Relaxed structures from a DFT study of one Au atom on free-standing graphene with a four-atom hole (one C and its three neighbours) whose 6 rim atoms each carry one H

They can include metastable forms and reference structures, such as a clean host or a free molecule. Learned potentials proposed many of the starting structures, and made any amorphous part.

A slab (AuC68H6, net moment 1 μB), relaxed in r2SCAN+rVV10:
75
Lattice="14.7285 0 0 -7.3642 12.7552 0 0 0 14" pbc="T T F"
H -6.201 11.516 5.431
C 8.582 10.488 5.747
C -4.9 9.884 6.009
C 7.401 9.843 6.079
C 8.612 7.758 6.207
C 7.386 8.448 6.244
C -4.89 8.473 6.177
C -3.682 10.619 6.22
H 6.209 11.623 6.206
C 8.604 6.355 6.311
C -3.663 7.779 6.328
C -2.453 9.916 6.323
C 4.926 0 6.389
C 7.373 1.418 6.433
C 6.152 2.129 6.427
C 6.143 3.544 6.438
C 7.368 4.251 6.406
C 7.372 5.663 6.373
C 9.829 5.659 6.4
C -3.67 6.366 6.437
C 6.144 6.375 6.436
C 6.15 7.783 6.423
C -2.441 8.492 6.372
C -1.216 10.626 6.417
C -3.678 12.048 6.416
C -1.214 12.043 6.385
C 0.012 12.754 6.444
C 4.933 1.419 6.458
C 8.586 2.131 6.498
C 8.591 3.545 6.453
C 4.92 4.26 6.508
C 9.814 4.257 6.504
C 4.918 5.671 6.526
C -1.216 7.786 6.53
C 4.924 8.51 6.544
C 0.014 9.92 6.527
C 6.235 10.587 6.531
C 3.729 2.142 6.566
C 3.698 3.553 6.594
C -2.452 5.666 6.616
C 3.694 6.378 6.613
C 1.238 7.792 6.644
C 3.698 7.799 6.614
C 0.013 8.5 6.574
C 2.473 8.509 6.649
C 4.936 9.927 6.631
C 1.243 10.631 6.609
C 1.236 12.051 6.567
C 2.539 0.032 6.705
C 9.809 0.015 6.728
C 2.517 1.431 6.687
C 9.798 1.43 6.686
H 0.417 1.542 6.676
C 11.024 3.565 6.724
C 2.468 4.252 6.725
C 2.467 5.667 6.702
C -1.222 6.374 6.66
C 1.234 6.371 6.71
C 2.484 9.932 6.686
C 1.311 2.132 6.762
C 1.238 3.524 6.842
C 12.254 4.264 6.806
C 0.003 5.651 6.785
C 3.72 10.645 6.789
C 10.984 2.167 6.88
C -0.008 4.24 6.96
C 3.67 12.085 6.995
H -5.734 12.291 7.012
C -1.274 3.561 7.139
C 12.132 1.502 7.355
C 12.103 0.101 7.454
C 13.303 2.245 7.599
H 5.609 12.385 7.888
H -0.623 1.748 8.122
Au 6.891 10.685 8.569

A slab (AuC68H6, net moment 1 μB), relaxed in r2SCAN+rVV10:
75
Lattice="14.7285 0 0 -7.3642 12.7552 0 0 0 14" pbc="T T F"
H -6.181 11.494 5.124
C 8.565 10.49 5.523
H 6.109 11.582 5.464
C 7.33 9.841 5.721
C 6.106 10.534 5.732
C -4.95 9.898 5.88
C 7.338 8.458 6.027
C 8.567 7.77 6.101
C 9.792 8.484 6.073
C -2.481 9.921 6.137
C 4.908 9.923 6.123
C -3.714 10.637 6.069
C 8.565 6.362 6.231
C -3.708 7.787 6.2
C 6.11 7.778 6.179
C -2.477 8.498 6.194
C 4.891 8.496 6.225
C -1.25 10.624 6.232
H 0.396 1.548 6.276
C 7.333 4.248 6.34
C 7.336 5.66 6.28
C 9.788 5.665 6.314
C 6.11 6.367 6.282
C 11.018 6.375 6.311
C -1.252 7.79 6.316
C 3.665 7.795 6.346
C -0.02 8.501 6.325
C 2.438 8.505 6.343
C -0.015 9.917 6.297
C 1.213 10.629 6.349
C -3.696 12.023 6.34
C -1.247 12.04 6.261
C -2.474 12.74 6.34
C -0.02 12.753 6.31
C 4.899 1.412 6.445
C 7.339 1.412 6.352
C 1.285 2.132 6.432
C 6.112 2.12 6.389
C 8.554 2.126 6.398
C 6.109 3.54 6.379
C 8.558 3.543 6.379
C 4.89 4.255 6.403
C 9.779 4.255 6.407
C -2.486 5.668 6.438
C 4.887 5.669 6.371
C -1.257 6.374 6.444
C 3.661 6.379 6.405
C 1.21 7.793 6.371
C 2.454 9.932 6.354
C 3.685 10.645 6.373
C 1.209 12.048 6.354
C 9.788 0.006 6.486
C 9.775 1.422 6.507
C 3.691 2.144 6.507
C 1.207 3.533 6.54
C 3.667 3.551 6.463
C 2.433 4.254 6.507
C -0.029 5.652 6.531
C 2.432 5.671 6.474
C 1.204 6.371 6.451
C 2.47 1.449 6.553
C 10.997 3.555 6.563
C 12.227 4.26 6.604
C 3.666 12.064 6.629
C 10.973 2.149 6.666
C -0.034 4.238 6.67
H -5.837 12.302 6.685
C 2.492 0.013 6.798
C -1.292 3.548 6.866
C 12.152 1.458 7.042
C 12.14 0.049 7.061
C 13.315 2.213 7.283
H 5.673 12.29 7.379
H -0.587 1.714 7.765
Au -4.736 12.615 8.876

A slab (AuC68H6, net moment 1 μB), relaxed in r2SCAN+rVV10:
75
Lattice="14.7285 0 0 -7.3642 12.7552 0 0 0 14" pbc="T T F"
H -6.187 11.486 5.123
C 8.56 10.488 5.536
H 6.104 11.581 5.471
C 7.324 9.843 5.742
C 6.1 10.536 5.748
C -4.955 9.902 5.902
C 8.562 7.777 6.146
C 7.333 8.463 6.066
C 9.787 8.49 6.11
C 4.903 9.929 6.149
C -3.719 10.643 6.089
C -3.713 7.794 6.241
C 6.105 7.785 6.225
C -2.483 8.505 6.228
C -2.487 9.928 6.166
H 0.391 1.561 6.265
C 7.331 5.667 6.343
C 6.105 6.374 6.338
C 8.56 6.37 6.288
C 4.886 8.503 6.262
C -0.02 9.924 6.331
C -1.255 10.632 6.266
C -1.252 12.048 6.3
C 7.339 0.005 6.357
C 7.334 1.419 6.408
C 1.28 2.142 6.436
C 6.107 2.127 6.445
C 6.104 3.548 6.441
C 8.553 3.55 6.442
C 7.328 4.255 6.406
C 4.882 5.677 6.425
C 9.783 5.673 6.37
C 11.013 6.382 6.359
C -1.257 7.797 6.351
C 1.205 7.801 6.405
C 3.66 7.802 6.385
C -0.025 8.508 6.358
C 2.433 8.513 6.377
C 2.45 9.939 6.385
C 1.208 10.637 6.384
C 3.68 10.652 6.399
C -3.703 12.031 6.357
C 1.204 12.056 6.395
C -2.48 12.747 6.374
C 9.784 0.013 6.525
C 4.892 1.419 6.487
C 8.549 2.133 6.456
C 3.684 2.152 6.542
C 3.662 3.559 6.505
C 2.428 4.263 6.541
C 4.886 4.263 6.458
C 9.774 4.263 6.465
C -2.49 5.675 6.479
C 2.427 5.68 6.512
C -1.261 6.381 6.479
C 1.199 6.379 6.484
C 3.656 6.387 6.45
C 9.77 1.429 6.555
C 2.463 1.457 6.566
C 1.202 3.542 6.56
C 10.992 3.562 6.611
C 12.223 4.267 6.644
C -0.033 5.66 6.562
C 10.97 2.156 6.708
C -0.039 4.246 6.694
C 3.663 12.071 6.656
H -5.849 12.313 6.665
C 2.479 0.02 6.798
C -1.294 3.554 6.892
C 12.141 0.054 7.08
C 12.152 1.463 7.069
C 13.318 2.216 7.302
H 5.678 12.294 7.387
H -0.58 1.715 7.774
Au -4.791 12.598 8.877

A slab (AuC68H6, net moment 1 μB), relaxed in r2SCAN+rVV10:
75
Lattice="14.7285 0 0 -7.3642 12.7552 0 0 0 14" pbc="T T F"
H -6.157 11.453 5.202
C 8.6 10.465 5.634
H 6.117 11.564 5.59
C 7.369 9.824 5.866
C 6.135 10.523 5.893
C -4.902 9.886 5.995
C -4.887 8.476 6.225
C 7.386 8.45 6.213
C -3.672 10.623 6.181
C 8.62 7.764 6.285
C -2.443 9.919 6.293
C 4.958 9.914 6.326
C 4.95 -0.001 6.397
H 0.436 1.562 6.417
C 8.622 6.357 6.448
C -3.659 7.783 6.371
C 6.163 7.773 6.395
C -2.43 8.494 6.36
C 4.943 8.493 6.44
C -1.204 10.623 6.382
C -1.194 12.044 6.397
C -3.662 12.051 6.354
C 2.543 0.044 6.547
C 4.96 1.415 6.501
C 6.182 2.12 6.545
C 7.395 5.655 6.508
C 9.845 5.66 6.536
C -3.658 6.373 6.512
C 6.167 6.363 6.506
C -1.206 7.79 6.482
C 1.258 7.793 6.537
C 3.716 7.793 6.548
C 0.026 8.5 6.483
C 2.488 8.507 6.513
C 0.023 9.915 6.453
C 2.495 9.934 6.515
C 1.26 10.626 6.516
C 0.035 12.751 6.498
C 2.533 1.441 6.564
C 7.4 1.408 6.566
C 1.327 2.144 6.581
C 3.753 2.145 6.558
C 6.172 3.539 6.574
C 8.622 3.536 6.636
C 3.725 3.551 6.612
C 7.398 4.243 6.572
C 4.951 4.254 6.591
C -2.433 5.672 6.641
C 4.944 5.667 6.585
C -1.206 6.374 6.621
C 1.255 6.372 6.628
C 3.714 6.379 6.607
C 3.735 10.658 6.601
C 1.262 12.039 6.568
C 8.626 2.115 6.68
C 1.26 3.527 6.732
C 9.84 4.248 6.657
C 2.491 4.252 6.688
C 0.021 5.654 6.706
C 2.485 5.669 6.663
H -5.765 12.318 6.743
C 9.832 1.412 6.849
C 11.06 3.549 6.821
C -2.443 4.265 6.839
C 2.479 12.733 6.801
C 0.013 4.243 6.86
C 11.041 2.143 6.981
C 3.697 12.019 6.962
C -1.235 3.567 7.074
C 12.229 1.485 7.387
C 13.383 2.217 7.506
C 12.083 0.044 7.792
H -0.497 1.731 7.96
Au 6.487 11.901 8.25
H 11.632 0.039 8.798

A slab (AuC68H6, net moment 1 μB), relaxed in r2SCAN+rVV10:
75
Lattice="14.7285 0 0 -7.3642 12.7552 0 0 0 14" pbc="T T F"
Au 13.367 1.952 5.016
H 0.706 1.704 6.268
H -5.655 12.3 6.81
C 1.446 2.213 6.858
C 13.361 2.122 7.096
C 2.593 0.056 7.172
C 2.59 1.463 7.189
C 1.277 3.549 7.246
C -1.256 3.561 7.346
H 5.696 12.284 7.262
H -0.496 1.558 7.404
C -0.007 4.239 7.356
C 12.155 1.414 7.495
C 12.163 0.04 7.578
C 3.738 2.152 7.629
C 2.47 4.259 7.606
C 12.26 4.26 7.585
C -0.006 5.654 7.595
C -3.684 12.069 7.645
C 10.984 2.139 7.746
C 3.7 3.559 7.721
C 11.02 3.554 7.72
C -2.465 5.672 7.698
C -1.233 6.372 7.699
C 1.22 6.372 7.739
C 4.912 0.011 7.84
C 4.926 1.426 7.839
C 2.453 5.666 7.772
C 11.036 6.38 7.827
C -1.237 7.794 7.826
C 9.788 1.42 7.939
C 4.913 4.259 7.912
C 9.81 4.255 7.868
C 9.812 5.672 7.891
C 3.674 6.372 7.933
C -3.696 7.797 7.894
C 1.219 7.787 7.886
C -2.467 8.506 7.885
C -0.011 8.5 7.886
C -2.481 9.931 7.901
C -3.709 10.645 7.881
C -1.24 10.632 7.931
C 3.665 12.052 7.943
C 7.35 0.001 8.05
C 9.797 0.003 8.008
C 7.353 1.42 8.043
C 6.14 2.132 7.981
C 8.572 2.132 8.006
C 6.136 3.547 7.982
C 8.583 3.544 7.971
C 7.36 4.252 8.007
C 4.905 5.667 7.974
C 7.359 5.666 8.026
C 8.589 6.371 8
C 3.674 7.788 8.032
C 2.446 8.496 8.018
C 9.81 8.499 8.023
C -0.013 9.921 7.957
C 1.217 10.629 8.031
C -1.238 12.05 7.974
C 6.131 6.366 8.057
C 8.588 7.782 8.08
C -4.934 9.927 8.11
C 2.456 9.922 8.078
C 3.682 10.631 8.141
C 1.21 12.044 8.065
C 6.129 7.776 8.156
C 4.901 8.487 8.167
C 7.359 8.464 8.215
C 4.914 9.905 8.325
C 7.365 9.857 8.481
C 8.591 10.547 8.473
C 6.135 10.515 8.646
H -6.144 11.599 8.725
H 6.156 11.539 8.984

A slab (AuC68H6, net moment 1 μB), relaxed in r2SCAN+rVV10:
75
Lattice="14.7285 0 0 -7.3642 12.7552 0 0 0 14" pbc="T T F"
Au -5.939 10.58 5.123
H 5.6 12.402 6.235
H -0.434 1.695 6.614
C 12.115 0.116 6.706
C 12.184 1.502 6.938
C 13.399 2.217 6.924
C 3.651 12.102 7.118
C 8.598 10.599 7.202
C 10.993 2.18 7.301
C -1.246 3.55 7.349
C 3.68 10.668 7.318
H -6.208 11.666 7.327
C 9.792 0.039 7.367
C 9.787 1.457 7.4
C 7.345 9.896 7.443
C 2.458 9.957 7.45
C 8.571 2.162 7.547
C 11.023 3.582 7.455
C 12.256 4.278 7.483
C 3.671 7.816 7.501
C 6.124 7.807 7.51
C 8.593 7.811 7.525
C 2.451 8.53 7.528
C 4.899 8.523 7.473
C 7.355 8.491 7.471
C 4.91 9.946 7.453
C 1.219 10.659 7.531
C 1.216 12.077 7.531
C 7.355 1.449 7.641
C 8.578 3.575 7.571
C -0.009 4.245 7.606
C 7.355 4.284 7.608
C 9.803 4.287 7.556
C -2.463 5.687 7.613
C -0.007 5.667 7.622
C 2.449 5.687 7.625
C 4.901 5.691 7.59
C 7.355 5.697 7.575
C 9.813 5.697 7.605
C -1.232 6.394 7.624
C 1.22 6.394 7.632
C 3.672 6.398 7.563
C 6.127 6.395 7.558
C 8.587 6.406 7.569
C 1.223 7.814 7.605
C -4.904 8.532 7.636
C -4.895 9.949 7.647
C 6.161 10.579 7.573
C 7.355 0.029 7.651
C 6.139 2.16 7.723
C 6.133 3.575 7.671
C 2.455 4.275 7.746
C 4.908 4.283 7.674
C -3.688 6.399 7.654
C -3.684 7.818 7.71
C -1.229 7.813 7.677
C -2.459 8.529 7.742
C -0.005 8.525 7.651
C -0.005 9.948 7.658
H 6.22 11.64 7.743
C 3.686 3.578 7.784
C -2.466 9.947 7.84
C -1.231 10.655 7.779
C -1.23 12.076 7.767
C 4.916 0.036 7.896
C 4.922 1.454 7.862
C 3.712 2.175 7.941
C 1.228 3.547 7.856
C -3.701 10.657 7.915
C -3.678 12.098 8.101
C 2.513 1.492 8.26
C 1.301 2.206 8.254
C 2.571 0.099 8.465
H 0.396 1.681 8.529
H -5.668 12.37 8.877

A slab (C68H6), relaxed in r2SCAN+rVV10:
74
Lattice="14.7285 0 0 -7.3642 12.7552 0 0 0 14" pbc="T T F"
H 0.521 1.691 5.623
H -5.725 12.281 6.018
C 1.364 2.203 6.058
C 2.543 0.047 6.303
C 2.533 1.455 6.291
C 1.254 3.553 6.433
C 3.72 2.152 6.625
C 0.004 4.246 6.628
C 3.698 3.561 6.7
C 2.468 4.268 6.66
C -3.699 12.068 6.716
C 4.907 0.011 6.837
C 4.918 1.428 6.792
C -1.238 3.537 6.791
C 4.914 4.263 6.843
C 12.259 4.262 6.815
C -2.465 5.677 6.813
C -0.001 5.661 6.751
C 2.455 5.675 6.82
C -1.233 6.38 6.829
C 1.225 6.383 6.828
C 6.138 2.134 6.898
C 6.136 3.549 6.889
C 8.582 3.549 6.94
C 11.027 3.561 6.904
C 7.359 4.255 6.929
C 9.803 4.264 6.91
C 4.906 5.672 6.934
C 9.809 5.676 6.901
C 3.679 6.38 6.945
C 11.036 6.385 6.872
C -3.695 7.802 6.938
C -1.237 7.8 6.913
H 5.79 12.324 6.854
C 7.353 0.006 7.037
C 12.212 0.055 7.032
C 7.354 1.423 6.988
C 9.795 1.425 7.035
C 12.221 1.451 7.005
C 8.574 2.133 6.988
C 11 2.154 6.981
C 13.425 2.159 6.989
C 7.358 5.668 6.969
C 6.13 6.369 7.021
C 8.584 6.374 6.974
C 1.223 7.798 6.964
C -2.468 8.511 6.951
C -0.007 8.508 6.967
C -2.483 9.937 6.963
C -0.008 9.928 7.018
C -3.715 10.648 6.965
C -1.241 10.638 6.973
C -1.24 12.055 6.973
C 9.803 0.008 7.137
C 3.677 7.791 7.088
C 8.586 7.781 7.096
C 2.45 8.503 7.1
C 9.808 8.5 7.07
C 1.223 10.634 7.109
C 1.216 12.053 7.119
H -0.41 1.594 7.191
C 6.129 7.771 7.188
C -4.936 9.922 7.213
C 2.462 9.926 7.193
C 3.684 12.06 7.193
C 4.903 8.482 7.252
C 7.36 8.455 7.275
C 3.689 10.627 7.336
C 4.915 9.885 7.516
C 7.373 9.822 7.646
C 8.598 10.517 7.644
C 6.14 10.452 7.906
H -6.13 11.555 7.951
H 6.164 11.421 8.377
